Relaxed crystal structures

KSnP (P3m1), relaxed in r2SCAN+rVV10:
{"group": "P3m1", "cell": {"a": 3.985, "c": 6.382}, "sites": [["K", "1a", 0, 0, 0], ["P", "1b", "1/3", "2/3", 0.3465], ["Sn", "1c", "2/3", "1/3", 0.5456]]}

KSnN (P63mc), relaxed in r2SCAN+rVV10:
{"group": "P6_3mc", "cell": {"a": 3.401, "c": 12.064}, "sites": [["K", "2b", "1/3", "2/3", 0], ["Sn", "2a", 0, 0, 0.2441], ["N", "2b", "1/3", "2/3", 0.6581]]}

KSnP (P3m1), relaxed in r2SCAN:
{"group": "P3m1", "cell": {"a": 4.006, "c": 6.439}, "sites": [["K", "1a", 0, 0, 0], ["P", "1b", "1/3", "2/3", 0.3457], ["Sn", "1c", "2/3", "1/3", 0.5425]]}
